Relaxed point defects in Mg2SbBiK2 (P4mm)

Each is one defect in a periodic cell, named by the atoms that it adds and removes. Nearby atoms may have rearranged, and its site needn't be the most stable one. Unless it was free, the lattice is the bulk crystal's, which may come from another functional.

One interstitial Mg atom (Bi8K16Mg17Sb8, charge +2), relaxed in r2SCAN:
49
Lattice="0 9.7226 -8.3154 9.7226 0 -8.3154 -9.7226 0 -8.3154" pbc="T T T"
K -0.421 9.407 -20.476
K 0.003 4.89 -19.588
Bi -2.335 7.384 -18.289
Bi 2.291 7.482 -18.294
Mg 0.01 2.484 -16.744
Mg -2.422 4.86 -16.626
Mg 2.407 4.869 -16.642
Mg -4.863 7.304 -16.626
Mg 4.879 7.318 -16.635
Mg -0.016 7.162 -16.439
Mg -2.553 9.711 -16.448
Sb 0.042 0.036 -15.296
Sb 4.851 4.852 -15.067
Sb -4.858 4.874 -15.013
Sb 0.008 4.794 -14.944
Sb 5.024 9.719 -14.878
K 2.404 2.4 -13.764
K -2.419 2.502 -13.775
K 7.179 7.17 -13.798
K -7.246 7.323 -13.77
K 2.481 7.229 -13.686
K -2.474 7.254 -13.69
K -4.84 0.002 -11.271
K 4.83 0.023 -11.291
K 0.024 4.832 -11.289
K 4.836 4.834 -11.277
K -4.855 4.875 -11.278
Bi -7.239 2.486 -10.101
Bi 7.247 2.476 -10.082
Bi 2.477 7.245 -10.084
Bi -2.464 7.26 -10.088
Bi -2.245 2.294 -9.987
Bi 2.31 2.306 -9.932
Mg 0.167 0.134 -9.348
Mg -7.236 0.01 -8.431
Mg 7.292 0.006 -8.406
Mg 0.006 7.287 -8.408
Mg -4.853 2.41 -8.33
Mg 4.895 2.422 -8.276
Mg -2.408 4.876 -8.325
Mg 2.418 4.894 -8.278
Mg 2.678 0.006 -8.025
Mg 0.001 2.667 -8.042
Sb -4.924 0.012 -6.633
Sb -0.009 5.011 -6.572
Sb 0.023 0.02 -6.527
K -2.494 2.48 -5.373
K 2.5 2.507 -5.364
K 0.012 0.01 -2.927

One interstitial Mg atom (Bi8K16Mg17Sb8, charge +1, atomic moments summing to 0.4 μB), relaxed in r2SCAN:
49
Lattice="0 9.7226 -8.3154 9.7226 0 -8.3154 -9.7226 0 -8.3154" pbc="T T T"
K 0.052 4.896 -19.561
Bi -2.407 7.273 -18.345
Bi 2.504 7.346 -18.242
Mg 0.017 2.453 -16.637
Mg 2.454 4.845 -16.556
Mg -2.425 4.887 -16.627
Mg 0.018 7.247 -16.577
Mg -4.856 7.298 -16.607
Mg 4.947 7.284 -16.528
Sb 0.064 0.002 -15.082
Sb -4.858 4.913 -14.952
Sb 0.024 4.875 -14.957
Sb 4.865 4.819 -14.938
K -2.432 2.776 -13.785
K 7.299 6.964 -13.781
K 2.466 7.239 -13.69
K -2.408 7.328 -13.723
K 2.372 2.32 -13.649
K -7.349 7.41 -13.644
K -1.82 0.015 -12.35
K 4.897 0.005 -11.273
K -5.038 0.004 -11.161
K 0.052 4.834 -11.248
K 4.859 4.83 -11.25
K -4.867 4.902 -11.245
Mg 0.595 0.012 -10.122
Bi 7.297 2.446 -10.018
Bi -7.281 2.474 -10.032
Bi -2.414 2.461 -10.023
Bi -2.424 7.283 -10.018
Bi 2.445 7.256 -10.033
Bi 2.501 2.379 -9.93
Mg -2.384 0.004 -8.358
Mg -7.258 0.002 -8.323
Mg 7.353 0.005 -8.302
Mg -4.856 2.435 -8.287
Mg 0.014 2.485 -8.258
Mg -2.428 4.844 -8.307
Mg 0.02 7.279 -8.326
Mg 4.948 2.447 -8.215
Mg 2.455 4.888 -8.245
Mg 2.69 0.001 -8.043
Sb -4.814 0.005 -6.689
Sb 0.074 0.005 -6.71
Sb 0.023 4.861 -6.646
Sb 5.049 0.002 -6.482
K -2.408 2.401 -5.403
K 2.468 2.492 -5.373
K 0.021 0.004 -2.931

Sb in place of one K atom (Bi8K15Mg16Sb9, charge -2), loosely relaxed in r2SCAN:
48
Lattice="0 9.7226 -8.3154 9.7226 0 -8.3154 -9.7226 0 -8.3154" pbc="T T T"
Sb -0.223 9.663 -23.389
K -0.006 4.863 -19.573
Bi -2.435 7.294 -18.4
Bi 2.388 7.316 -18.351
Mg -4.916 7.135 -16.746
Mg 4.867 7.384 -16.7
Mg 7.197 9.715 -16.7
Mg -2.449 4.873 -16.637
Mg -0.015 7.307 -16.637
Mg 0.033 2.427 -16.536
Mg 2.432 4.825 -16.535
Sb 4.92 5.083 -15.072
Sb -4.553 9.411 -15.122
Sb -0.027 4.885 -14.991
Sb -4.875 4.852 -14.943
Sb 3.33 1.527 -13.937
K -2.461 2.421 -13.754
K 2.437 7.32 -13.755
K -7.255 7.463 -13.763
K -2.349 7.207 -13.734
K 7.236 7.348 -13.72
K 0.255 0.205 -11.532
K 4.655 4.606 -11.531
K 4.805 0.054 -11.283
K 0.071 4.788 -11.349
K -4.89 0.026 -11.157
K -4.916 4.865 -11.223
Bi -2.449 7.307 -10.169
Bi -7.305 2.441 -10.048
Bi -2.462 2.491 -10.013
Bi 7.264 2.471 -10.035
Bi 2.368 7.32 -10.013
Bi 2.385 2.475 -9.916
Mg -2.277 0.052 -8.431
Mg 2.391 0.032 -8.286
Mg -0.027 2.487 -8.251
Mg 4.826 2.467 -8.285
Mg -2.443 4.943 -8.344
Mg 2.372 4.886 -8.251
Mg -0.084 7.303 -8.345
Mg -7.332 0.176 -8.071
Mg -5.039 2.467 -8.071
Sb 4.818 0.041 -6.67
Sb 0.007 0.011 -6.628
Sb -0.06 4.918 -6.615
K -2.603 2.392 -5.448
K 2.405 2.453 -5.448
K -0.009 0.051 -2.908

Sb in place of one K atom (Bi8K15Mg16Sb9, charge -4), relaxed in r2SCAN:
48
Lattice="0 9.7226 -8.3154 9.7226 0 -8.3154 -9.7226 0 -8.3154" pbc="T T T"
Sb -0.239 9.485 -23.416
K 0.056 4.778 -19.424
Bi -2.44 7.282 -18.602
Bi 2.418 7.323 -18.348
Mg -2.525 4.911 -16.757
Mg -4.809 7.197 -16.756
Mg -0.073 7.367 -16.757
Mg 4.899 7.367 -16.754
Mg -2.354 9.648 -16.757
Mg 7.203 9.678 -16.756
Mg 2.417 9.698 -16.569
Mg 2.428 4.557 -16.08
Mg 0.327 2.43 -16.033
Sb -0.249 5.093 -15.089
Sb 5.088 5.087 -15.101
Sb -4.627 9.472 -15.088
Sb -4.862 4.858 -14.933
Sb -0.02 9.701 -14.929
Sb 4.864 9.703 -14.939
Sb 2.43 2.432 -13.852
K -2.432 2.428 -13.76
K -7.294 7.29 -13.759
K 2.415 7.267 -13.757
K 7.286 7.285 -13.786
K -2.44 7.281 -13.697
K 0.278 0.276 -11.603
K 4.536 0.305 -11.61
K 0.306 4.534 -11.609
K 4.566 4.563 -11.598
K -4.94 0.053 -11.109
K -4.931 4.787 -11.094
Bi -2.435 7.285 -10.246
Bi -2.396 2.414 -10.034
Bi 7.226 2.428 -10.043
Bi 2.43 7.224 -10.044
Bi -7.297 2.422 -9.948
Bi 2.418 2.414 -9.791
Mg -2.354 4.896 -8.439
Mg -0.043 7.202 -8.439
Mg -0.022 2.415 -8.254
Mg 4.861 2.422 -8.259
Mg 2.423 4.858 -8.259
Mg -5.166 2.426 -7.761
Mg -7.291 0.324 -7.717
Sb -0.02 4.862 -6.623
K 2.42 2.418 -5.471
K -2.454 2.414 -5.442
K 0.064 0.061 -2.764

Sb in place of one K atom (Bi8K15Mg16Sb9, charge -1, atomic moments summing to 0.4 μB), relaxed in r2SCAN:
48
Lattice="0 9.7226 -8.3154 9.7226 0 -8.3154 -9.7226 0 -8.3154" pbc="T T T"
Sb -0.105 9.681 -23.341
K -0.012 4.87 -19.565
Bi -2.455 7.314 -18.377
Bi 2.405 7.307 -18.336
Mg -4.912 7.188 -16.724
Mg 4.857 7.35 -16.668
Mg 0.061 2.431 -16.553
Mg 2.428 4.797 -16.552
Mg -2.443 4.874 -16.632
Mg -0.015 7.302 -16.632
Sb -0.021 4.88 -14.996
Sb 4.9 4.965 -15.025
Sb -4.658 9.515 -15.011
Sb -4.865 4.883 -14.946
Sb 3.145 1.714 -14.096
K -2.434 2.437 -13.754
K 2.421 7.293 -13.754
K -2.369 7.228 -13.709
K 7.254 7.328 -13.73
K -7.296 7.374 -13.739
K 0.174 0.163 -11.425
K 4.696 4.685 -11.425
K -4.881 0.017 -11.25
K 4.749 0.11 -11.332
K 0.079 4.779 -11.341
K -4.9 4.883 -11.249
Bi -7.312 2.448 -10.125
Bi -2.45 7.308 -10.097
Bi -2.452 2.475 -10.021
Bi 7.274 2.454 -10.021
Bi 2.385 7.311 -10.021
Bi 2.393 2.466 -9.9
Mg -2.33 0.048 -8.408
Mg 7.232 0.002 -8.353
Mg 2.402 0.02 -8.274
Mg 4.839 2.457 -8.274
Mg -2.432 4.911 -8.322
Mg -0.051 7.291 -8.323
Mg -7.324 0.127 -8.248
Mg -4.991 2.46 -8.248
Mg -0.02 2.472 -8.244
Mg 2.387 4.879 -8.244
Sb -0.024 0.001 -6.63
Sb 4.847 0.012 -6.645
Sb -0.047 4.906 -6.614
K 2.414 2.445 -5.463
K -2.515 2.432 -5.424
K -0.025 0.035 -2.934

Sb in place of one K atom (Bi8K15Mg16Sb9, charge -3, atomic moments summing to 0.4 μB), relaxed in r2SCAN:
48
Lattice="0 9.7226 -8.3154 9.7226 0 -8.3154 -9.7226 0 -8.3154" pbc="T T T"
Sb -0.224 9.493 -23.41
K 0.028 4.814 -19.476
Bi -2.438 7.282 -18.466
Bi 2.415 7.294 -18.323
Mg -2.484 4.876 -16.682
Mg -4.843 7.234 -16.68
Mg -0.032 7.333 -16.683
Mg 4.915 7.352 -16.741
Mg -2.392 9.689 -16.681
Mg 7.219 9.655 -16.741
Mg 2.416 9.698 -16.552
Mg 0.242 2.384 -16.254
Mg 2.459 4.628 -16.28
Sb 5.069 5.07 -15.096
Sb -0.132 4.983 -15.012
Sb -4.745 9.586 -15.009
Sb -4.845 4.872 -14.91
Sb -0.029 9.694 -14.91
Sb 4.869 9.701 -14.945
Sb 2.41 2.434 -13.957
K -2.404 2.403 -13.749
K -7.32 7.31 -13.748
K -2.438 7.284 -13.74
K 2.442 7.252 -13.747
K 7.285 7.282 -13.733
K 4.62 0.228 -11.469
K 0.249 0.25 -11.549
K 0.231 4.611 -11.471
K 4.595 4.591 -11.549
K -4.903 0.027 -11.16
K -4.912 4.804 -11.165
Bi -2.438 7.282 -10.261
Bi -7.299 2.421 -10.05
Bi -2.428 2.411 -10.005
Bi 7.275 2.431 -10.006
Bi 2.434 7.27 -10.007
Bi 2.424 2.419 -9.8
Mg -2.371 4.909 -8.425
Mg -0.066 7.213 -8.425
Mg -0.023 2.414 -8.239
Mg 4.871 2.429 -8.239
Mg 2.432 4.866 -8.238
Mg -7.337 0.222 -7.956
Mg -5.12 2.46 -7.939
Sb -0.021 4.864 -6.629
K 2.424 2.421 -5.471
K -2.47 2.441 -5.434
K 0.037 0.036 -2.847

Bi in place of one K atom (Bi9K15Mg16Sb8, charge -2), relaxed in r2SCAN:
48
Lattice="0 9.7226 -8.3154 9.7226 0 -8.3154 -9.7226 0 -8.3154" pbc="T T T"
Sb 0.002 9.719 -23.659
Bi 0.016 9.681 -20.718
K 0.006 5.045 -19.625
K 4.685 9.715 -19.621
Bi -2.455 7.264 -18.263
Bi 2.454 7.267 -18.268
Mg 0.003 2.527 -16.721
Mg 7.196 9.72 -16.722
Mg 2.465 4.872 -16.558
Mg -4.846 7.249 -16.554
Mg 0.002 7.315 -16.635
Mg 4.848 7.254 -16.558
Mg 2.408 9.719 -16.636
Mg -2.469 4.871 -16.549
Sb 0.003 4.856 -14.967
Sb 4.863 9.719 -14.972
Sb 4.86 4.859 -14.864
Sb -4.86 4.859 -14.834
K -2.303 2.301 -13.663
K 2.315 2.312 -13.657
K -2.419 7.304 -13.746
K 2.424 7.298 -13.735
K -7.391 7.39 -13.686
K 7.394 7.39 -13.67
K -4.692 0.002 -11.3
K -0.003 4.694 -11.299
K -4.862 4.859 -11.254
K 4.865 4.858 -11.253
Bi -7.256 2.469 -10.076
Bi 7.251 2.473 -10.064
Bi 2.477 7.246 -10.067
Bi -2.471 7.253 -10.074
Bi -2.459 2.456 -9.958
Bi 2.461 2.454 -9.947
Mg -7.197 0.001 -8.409
Mg -0.002 7.196 -8.41
Mg -2.408 0.002 -8.326
Mg -0.003 2.404 -8.33
Mg -4.852 2.469 -8.246
Mg 4.854 2.47 -8.235
Mg -2.471 4.848 -8.248
Mg 2.474 4.846 -8.241
Sb -4.864 0.004 -6.662
Sb -0.003 4.861 -6.667
Sb -0.001 0.001 -6.618
K -2.424 2.425 -5.423
K 2.417 2.419 -5.429
K 0.001 -0.001 -2.903

Bi in place of one K atom (Bi9K15Mg16Sb8, charge -4), relaxed in r2SCAN:
48
Lattice="0 9.7226 -8.3154 9.7226 0 -8.3154 -9.7226 0 -8.3154" pbc="T T T"
Sb -0.227 9.497 -23.435
K 0.044 4.786 -19.469
Bi -2.444 7.282 -18.627
Bi 2.412 7.304 -18.354
Mg -2.519 4.919 -16.766
Mg -4.806 7.212 -16.765
Mg -0.083 7.357 -16.769
Mg 4.898 7.351 -16.768
Mg -2.368 9.638 -16.767
Mg 7.209 9.673 -16.769
Mg 2.409 9.696 -16.58
Mg 2.426 4.574 -16.169
Mg 0.298 2.43 -16.118
Sb -0.235 5.078 -15.106
Sb 5.067 5.064 -15.121
Sb -4.646 9.496 -15.102
Sb 4.861 9.698 -14.962
Sb -4.864 4.866 -14.949
Sb -0.031 9.696 -14.943
K -2.404 2.427 -13.778
Bi 2.418 2.429 -13.783
K 2.411 7.229 -13.774
K -7.301 7.325 -13.778
K 7.283 7.281 -13.819
K -2.445 7.282 -13.731
K 0.237 0.241 -11.583
K 4.57 0.268 -11.58
K 0.26 4.575 -11.577
K 4.598 4.601 -11.575
K -4.938 0.041 -11.164
K -4.934 4.795 -11.154
Bi -2.44 7.284 -10.272
Bi -7.301 2.422 -10.009
Bi -2.424 2.413 -10.037
Bi 7.244 2.429 -10.041
Bi 2.429 7.249 -10.042
Bi 2.411 2.415 -9.814
Mg -2.37 4.902 -8.453
Mg -0.05 7.212 -8.453
Mg -0.029 2.414 -8.261
Mg 4.856 2.424 -8.269
Mg 2.419 4.861 -8.27
Mg -5.113 2.425 -7.891
Mg -7.291 0.306 -7.807
Sb -0.028 4.865 -6.644
K -2.493 2.415 -5.454
K 2.415 2.418 -5.497
K 0.054 0.056 -2.812

Bi in place of one K atom (Bi9K15Mg16Sb8, charge -1, atomic moments summing to 0.6 μB), relaxed in r2SCAN:
48
Lattice="0 9.7226 -8.3154 9.7226 0 -8.3154 -9.7226 0 -8.3154" pbc="T T T"
Sb 0.002 9.718 -23.551
Bi 0.008 9.698 -20.612
K -0.014 4.98 -19.611
K -4.753 9.705 -19.607
Bi -2.475 7.248 -18.27
Bi 2.427 7.297 -18.33
Mg 0.02 2.526 -16.684
Mg 7.196 9.703 -16.684
Mg -2.468 4.87 -16.551
Mg 2.443 4.872 -16.603
Mg -4.851 7.253 -16.55
Mg -0.011 7.321 -16.648
Mg 4.851 7.279 -16.601
Mg -2.404 9.711 -16.647
Sb 0.013 4.869 -14.972
Sb 4.856 9.709 -14.968
Sb 4.86 4.86 -14.942
Sb -4.861 4.859 -14.839
K -2.361 2.365 -13.705
K 2.357 2.36 -13.663
K -7.347 7.341 -13.714
K -2.416 7.305 -13.739
K 2.427 7.294 -13.735
K 7.357 7.35 -13.671
K 4.752 0.013 -11.291
K 0.015 4.748 -11.291
K -4.861 4.859 -11.254
K 4.864 4.857 -11.254
K 0.001 9.72 -11.25
Bi -7.273 2.448 -10.067
Bi -2.449 7.271 -10.067
Bi -2.428 2.422 -10.016
Bi 7.283 2.442 -10.022
Bi 2.48 2.47 -9.953
Bi 2.444 7.276 -10.022
Mg -7.195 0.016 -8.369
Mg -0.017 7.193 -8.37
Mg 2.404 0.009 -8.33
Mg -4.851 2.443 -8.286
Mg 0.011 2.397 -8.338
Mg -2.446 4.846 -8.29
Mg 4.857 2.466 -8.233
Mg 2.47 4.847 -8.238
Sb -4.855 0.011 -6.655
Sb -0.014 4.848 -6.662
Sb 0 -0.001 -6.637
K -2.428 2.428 -5.42
K 2.415 2.415 -5.426

Bi in place of one K atom (Bi9K15Mg16Sb8, charge -3, atomic moments summing to 0.6 μB), relaxed in r2SCAN:
48
Lattice="0 9.7226 -8.3154 9.7226 0 -8.3154 -9.7226 0 -8.3154" pbc="T T T"
Sb -0.224 9.522 -23.438
K 0.027 4.82 -19.509
Bi -2.442 7.282 -18.485
Bi 2.41 7.279 -18.333
Mg 4.908 7.332 -16.756
Mg 7.21 9.651 -16.76
Mg -2.493 4.879 -16.697
Mg -4.85 7.252 -16.695
Mg -0.035 7.316 -16.695
Mg -2.391 9.684 -16.7
Mg 2.41 9.693 -16.573
Mg 0.172 2.394 -16.363
Mg 2.453 4.587 -16.294
Sb 5.061 5.035 -15.125
Sb -0.142 4.959 -15.033
Sb -4.743 9.615 -15.036
Sb 4.862 9.692 -14.967
Sb -4.855 4.881 -14.932
Sb -0.032 9.688 -14.93
Bi 2.407 2.431 -13.858
K -2.402 2.402 -13.766
K 2.436 7.218 -13.769
K -7.323 7.347 -13.77
K -2.443 7.286 -13.765
K 7.28 7.281 -13.769
K 0.219 0.21 -11.526
K 4.625 0.204 -11.467
K 0.213 4.64 -11.466
K 4.618 4.629 -11.528
K -4.912 0.017 -11.2
K -4.919 4.813 -11.204
Bi -2.442 7.283 -10.282
Bi -7.303 2.42 -10.091
Bi -2.431 2.412 -10.031
Bi 7.269 2.43 -10.026
Bi 2.43 7.284 -10.017
Bi 2.418 2.419 -9.824
Mg -2.372 4.915 -8.446
Mg -0.068 7.23 -8.441
Mg -0.022 2.414 -8.251
Mg 4.858 2.429 -8.253
Mg 2.425 4.87 -8.259
Mg -5.029 2.45 -8.082
Mg -7.335 0.263 -7.97
Sb -0.028 4.872 -6.651
K 2.418 2.421 -5.495
K -2.483 2.442 -5.447
K 0.037 0.032 -2.882

K in place of one Sb atom (Bi8K17Mg16Sb7, charge +2), relaxed in r2SCAN:
48
Lattice="0 9.7226 -8.3154 9.7226 0 -8.3154 -9.7226 0 -8.3154" pbc="T T T"
K 0.003 4.906 -19.66
K -4.812 9.72 -19.657
K 4.816 9.716 -19.657
K 0 9.715 -18.991
Bi -2.425 7.291 -18.355
Bi 2.434 7.284 -18.339
Mg -0.001 2.486 -16.843
Mg -7.235 9.718 -16.839
Mg 7.241 9.72 -16.835
Mg -2.428 4.837 -16.68
Mg 2.428 4.842 -16.662
Mg -4.881 7.293 -16.681
Mg 4.88 7.296 -16.664
Mg -0.002 7.215 -16.59
Mg -2.501 9.716 -16.593
Sb -4.863 4.859 -15.068
Sb 4.866 4.861 -15.063
Sb 0 4.727 -14.999
Sb -4.987 9.721 -15.004
Sb 0 9.719 -15.043
K 0.009 0.034 -13.992
K -2.437 7.281 -13.785
K 2.43 7.292 -13.788
K 2.652 2.645 -13.697
K -2.659 2.651 -13.689
K -7.075 7.07 -13.695
K 7.086 7.081 -13.705
K 0.002 9.719 -11.372
K -0.001 4.813 -11.338
K -4.86 4.86 -11.252
K 4.865 4.86 -11.279
Bi -7.278 2.441 -10.128
Bi 7.284 2.435 -10.145
Bi -2.44 7.277 -10.127
Bi 2.439 7.28 -10.144
Bi -2.431 2.43 -10.028
Bi 2.427 2.423 -10.045
Mg 0.002 7.244 -8.514
Mg 4.881 2.425 -8.367
Mg -2.423 4.875 -8.35
Mg 2.426 4.878 -8.367
Mg 2.502 0 -8.278
Mg -4.875 2.424 -8.349
Mg 0.004 2.497 -8.279
Sb 4.987 0 -6.687
Sb 0.002 4.983 -6.689
K -2.427 2.428 -5.475
K 2.437 2.436 -5.47

K in place of one Sb atom (Bi8K17Mg16Sb7, charge -2, atomic moments summing to 0.8 μB), relaxed in r2SCAN:
48
Lattice="0 9.7226 -8.3154 9.7226 0 -8.3154 -9.7226 0 -8.3154" pbc="T T T"
K -0.011 4.879 -19.648
K -4.846 9.706 -19.646
K 0 9.71 -18.963
Bi -2.428 7.291 -18.353
Bi 2.432 7.289 -18.352
Mg -2.415 4.811 -16.733
Mg 2.391 4.809 -16.712
Mg -4.91 7.308 -16.732
Mg 4.913 7.333 -16.712
Mg -0.078 2.224 -16.596
Mg -0.009 7.23 -16.574
Mg -7.495 9.641 -16.589
Mg -2.486 9.708 -16.573
Sb -4.864 4.858 -15.097
Sb 4.866 4.859 -15.114
Sb -0.015 4.812 -15.028
Sb -4.906 9.708 -15.028
Sb 0 9.718 -15.022
K 0.007 0.036 -13.842
K 2.602 2.594 -13.76
K 7.14 7.134 -13.762
K -2.451 7.269 -13.816
K 2.448 7.274 -13.849
K -2.604 2.596 -13.748
K -7.132 7.124 -13.743
K 4.865 4.861 -11.373
K 4.848 0.006 -11.33
K 0.014 4.848 -11.327
K -4.86 4.859 -11.251
K 0.002 9.717 -11.304
Bi 2.486 7.233 -10.252
Bi 7.24 2.481 -10.249
Bi -7.303 2.415 -10.145
Bi -2.415 7.303 -10.144
Bi -2.424 2.422 -10.045
Bi 2.426 2.423 -10.047
Mg -4.906 2.385 -8.4
Mg 4.907 2.41 -8.422
Mg -2.384 4.906 -8.401
Mg 2.412 4.906 -8.421
Mg 2.487 0.007 -8.26
Mg 7.499 0.078 -8.272
Mg 0.012 2.482 -8.262
Mg 0.083 7.503 -8.267
Sb 4.904 0.015 -6.714
Sb 0.016 4.903 -6.717
K -2.444 2.445 -5.531
K 2.449 2.449 -5.502

K in place of one Sb atom (Bi8K17Mg16Sb7, charge -4), relaxed in r2SCAN:
48
Lattice="0 9.7226 -8.3154 9.7226 0 -8.3154 -9.7226 0 -8.3154" pbc="T T T"
K -0.013 4.891 -19.652
K -4.825 9.704 -19.654
K 0.001 9.716 -18.962
Bi 2.421 7.296 -18.351
Bi -2.428 7.29 -18.332
Mg -2.395 4.803 -16.73
Mg 2.405 4.798 -16.74
Mg -4.916 7.326 -16.729
Mg 4.921 7.315 -16.742
Mg -0.002 7.24 -16.556
Mg -2.478 9.717 -16.555
Mg 0.008 2.132 -16.515
Mg 7.576 9.703 -16.516
Sb -4.862 4.861 -15.11
Sb 4.866 4.859 -15.092
Sb 0.003 4.831 -15.044
Sb 0 9.721 -14.998
Sb 4.884 9.717 -15.046
K -2.449 7.271 -13.871
K 2.448 7.272 -13.858
K 0.005 0.014 -13.784
K -2.578 2.569 -13.766
K -7.154 7.153 -13.76
K 2.59 2.592 -13.744
K 7.141 7.139 -13.743
K 4.83 0.01 -11.338
K 0.015 4.829 -11.337
K -4.859 4.86 -11.335
K 4.868 4.856 -11.347
K 0.002 9.718 -11.275
Bi -7.239 2.474 -10.265
Bi -2.477 7.244 -10.263
Bi 7.259 2.46 -10.217
Bi 2.473 7.248 -10.225
Bi -2.414 2.416 -10.037
Bi 2.429 2.428 -10.02
Mg -4.916 2.402 -8.427
Mg 4.915 2.394 -8.416
Mg -2.399 4.919 -8.427
Mg 2.395 4.915 -8.414
Mg -7.576 0.016 -8.206
Mg 2.477 -0.001 -8.244
Mg 0.005 2.478 -8.24
Mg -0.004 7.591 -8.193
Sb -4.892 0.004 -6.728
Sb -0.002 4.891 -6.729
K 2.447 2.447 -5.558
K -2.445 2.446 -5.536

K in place of one Sb atom (Bi8K17Mg16Sb7, charge +3, atomic moments summing to 0.4 μB), relaxed in r2SCAN:
48
Lattice="0 9.7226 -8.3154 9.7226 0 -8.3154 -9.7226 0 -8.3154" pbc="T T T"
K 0.007 4.947 -19.679
K -4.772 9.721 -19.678
K 4.776 9.711 -19.677
K 0.001 9.715 -19.06
Bi -2.429 7.286 -18.334
Bi 2.434 7.285 -18.327
Mg 0.001 2.654 -16.933
Mg -7.072 9.719 -16.925
Mg 7.075 9.718 -16.923
Mg -2.449 4.853 -16.642
Mg 2.447 4.855 -16.636
Mg -0.001 7.23 -16.593
Mg -4.866 7.273 -16.644
Mg 4.867 7.276 -16.637
Mg -2.486 9.716 -16.595
Mg 2.488 9.721 -16.596
Sb 0 4.718 -14.983
Sb -4.865 4.86 -15.026
Sb 4.865 4.861 -15.029
Sb -4.994 9.721 -14.988
Sb 0.001 9.717 -15.032
K 0.006 0.042 -14.239
K -2.427 7.293 -13.77
K 2.427 7.295 -13.774
K -2.672 2.667 -13.655
K 2.671 2.665 -13.662
K -7.065 7.059 -13.664
K 7.07 7.063 -13.674
K -0.003 4.773 -11.36
K 0.001 9.719 -11.368
K 4.866 4.86 -11.27
K -4.861 4.861 -11.25
Bi -7.272 2.444 -10.114
Bi 7.276 2.442 -10.123
Bi -2.444 7.271 -10.114
Bi 2.444 7.273 -10.121
Bi -2.431 2.428 -10.013
Bi 2.432 2.425 -10.023
Mg 0 7.079 -8.599
Mg -4.862 2.443 -8.322
Mg 4.866 2.445 -8.329
Mg 0.004 2.482 -8.28
Mg -2.442 4.861 -8.323
Mg 2.446 4.861 -8.33
Sb 4.995 0 -6.672
Sb 0.001 4.989 -6.674
K -2.424 2.423 -5.46
K 2.427 2.424 -5.455

K in place of one Sb atom (Bi8K17Mg16Sb7, charge +1, atomic moments summing to 0.4 μB), relaxed in r2SCAN:
48
Lattice="0 9.7226 -8.3154 9.7226 0 -8.3154 -9.7226 0 -8.3154" pbc="T T T"
K 0.004 4.875 -19.644
K -4.844 9.721 -19.642
K 4.848 9.715 -19.642
K 0.002 9.715 -18.989
Bi -2.417 7.301 -18.381
Bi 2.436 7.282 -18.353
Mg -0.125 2.404 -16.747
Mg -2.435 4.84 -16.714
Mg 2.397 4.825 -16.674
Mg -4.877 7.287 -16.712
Mg 4.895 7.326 -16.675
Mg -7.315 9.597 -16.735
Mg -0.007 7.226 -16.594
Mg -2.489 9.711 -16.595
Sb -4.863 4.859 -15.079
Sb 4.865 4.86 -15.102
Sb -0.023 4.771 -15.008
Sb -4.938 9.699 -15.008
Sb 0.001 9.719 -15.042
K 0.005 0.033 -13.934
K -2.442 7.275 -13.765
K 2.438 7.283 -13.821
K -2.647 2.642 -13.718
K 2.638 2.631 -13.744
K -7.084 7.082 -13.72
K 7.1 7.096 -13.749
K 0 9.721 -11.358
K -0.001 4.845 -11.325
K 4.862 4.862 -11.344
K -4.86 4.86 -11.212
Bi 7.237 2.482 -10.224
Bi 2.484 7.237 -10.217
Bi -7.338 2.379 -10.051
Bi 2.418 2.414 -10.068
Bi -2.38 7.338 -10.05
Bi -2.431 2.43 -10.043
Mg 7.321 0.123 -8.422
Mg -4.89 2.392 -8.36
Mg 4.878 2.431 -8.399
Mg -2.393 4.89 -8.362
Mg 2.433 4.875 -8.398
Mg 0.123 7.321 -8.416
Mg 2.493 0.004 -8.279
Mg 0.009 2.487 -8.281
Sb 4.942 0.02 -6.693
Sb 0.023 4.938 -6.694
K -2.435 2.436 -5.507
K 2.443 2.44 -5.45

K in place of one Sb atom (Bi8K17Mg16Sb7, charge -1, atomic moments summing to 0.4 μB), relaxed in r2SCAN:
48
Lattice="0 9.7226 -8.3154 9.7226 0 -8.3154 -9.7226 0 -8.3154" pbc="T T T"
K -0.006 4.834 -19.643
K -4.885 9.709 -19.639
K 0.004 9.708 -18.946
Bi -2.416 7.301 -18.402
Bi 2.424 7.296 -18.389
Mg -2.408 4.817 -16.747
Mg 2.379 4.813 -16.727
Mg -4.9 7.317 -16.741
Mg 4.909 7.347 -16.726
Mg -0.08 2.263 -16.569
Mg -0.008 7.231 -16.587
Mg -2.479 9.709 -16.589
Mg -7.457 9.648 -16.539
Sb 4.866 4.86 -15.159
Sb -4.863 4.86 -15.123
Sb -0.015 4.823 -15.02
Sb -4.88 9.708 -15.02
Sb 0.002 9.715 -15.045
K -0.005 0.05 -13.782
K -2.638 2.631 -13.768
K 2.625 2.611 -13.794
K -7.099 7.091 -13.766
K 7.121 7.109 -13.796
K -2.449 7.269 -13.8
K 2.447 7.272 -13.829
K 4.859 4.865 -11.356
K 4.889 0.002 -11.326
K 0.01 4.887 -11.319
K -0.003 9.72 -11.325
K -4.857 4.861 -11.243
Bi 7.256 2.464 -10.217
Bi 2.457 7.263 -10.196
Bi -7.326 2.39 -10.113
Bi -2.415 2.413 -10.085
Bi 2.416 2.411 -10.093
Bi -2.385 7.333 -10.104
Mg -4.899 2.373 -8.415
Mg 4.899 2.404 -8.433
Mg -2.371 4.9 -8.415
Mg 2.403 4.895 -8.429
Mg 2.484 0.005 -8.273
Mg 0.011 2.473 -8.277
Mg 7.46 0.085 -8.236
Mg 0.079 7.464 -8.21
Sb 4.887 0.015 -6.705
Sb 0.015 4.874 -6.707
K -2.444 2.444 -5.515
K 2.448 2.446 -5.487
